Relaxed point defects in Cu3AsO4 (I-42m)

Each is one defect in a periodic cell, named by the atoms that it adds and removes. Nearby atoms may have rearranged, and its site needn't be the most stable one. Unless it was free, the lattice is the bulk crystal's, which may come from another functional.

One O vacancy (As10Cu30O39), relaxed in r2SCAN:
79
Lattice="4.576 0 9.1468 4.576 9.1519 0 -9.1519 -4.576 9.1468" pbc="T T T"
Cu 0.027 -0.009 0.619
O 1.162 3.118 1.088
O 3.274 5.831 1.187
Cu 4.64 7.23 2.319
Cu 2.311 4.154 2.351
Cu 0.304 1.936 2.572
O -0.842 3.426 3.409
O 1.089 5.505 3.52
O 3.558 8.096 3.714
O 3.682 3.666 3.757
As 0.112 0.217 4.224
Cu 2.151 2.043 4.323
As 0.083 4.456 4.418
Cu -2.385 2.33 5.056
Cu 2.366 6.918 5.182
O -3.738 -1.086 5.41
O -1.039 1.021 5.409
O 1.086 3.478 5.434
O -0.964 5.395 5.376
O 5.589 8.399 5.423
O 3.715 5.64 5.72
Cu -4.891 -1.617 6.841
Cu -1.604 -0.151 6.837
Cu 1.853 4.707 6.801
Cu -2.189 5.109 6.815
Cu -0.006 1.914 6.857
Cu 4.799 7.117 6.851
Cu 6.854 8.634 6.912
O -1.306 3.188 8.041
O 3.301 3.287 8.014
O -3.278 1.323 8.097
O 1.446 1.281 8.07
O 1.16 6.008 8.13
O -6.031 -1.284 8.328
O -1.384 -1.343 8.322
O 5.919 5.886 8.289
O 7.881 7.871 8.412
Cu -0.086 4.585 8.494
Cu 4.554 4.586 8.612
Cu -4.663 0.118 8.731
Cu 0.112 -0.056 8.757
As -2.223 2.213 9.111
As 2.33 2.359 9.072
As -6.929 -2.393 9.267
As -2.468 -2.277 9.285
As 6.871 6.85 9.398
O 1.27 3.345 9.981
O -1.209 1.238 10.071
O 3.276 1.418 10.145
O -5.91 -3.436 10.18
O -3.471 -1.299 10.241
O -3.122 3.24 10.159
O 3.075 5.788 10.164
O 5.819 7.841 10.278
Cu -2.415 0.197 11.327
Cu 2.643 -0.026 11.431
Cu 4.44 6.393 11.405
Cu 0.337 2.419 11.5
Cu -5.075 -2.305 11.562
Cu 2.159 4.351 11.592
Cu -2.536 4.77 11.719
O 0.997 0.815 12.488
O -1.127 -1.094 12.559
O -1.029 3.645 12.629
O -3.548 1.115 12.74
O 0.975 5.595 12.712
As -0.057 -0.114 13.436
As -0.036 4.6 13.659
As -4.463 0.135 13.794
Cu -2.254 -2.265 14.124
Cu -2.276 2.408 14.112
O -0.916 1.007 14.433
O -5.599 -3.562 14.659
O 0.866 3.589 14.722
O -3.455 -0.82 14.808
Cu -4.292 -2.429 15.841
Cu -2.097 0.595 15.964
Cu -0.254 2.33 16.033
O -3.335 -3.389 17.403
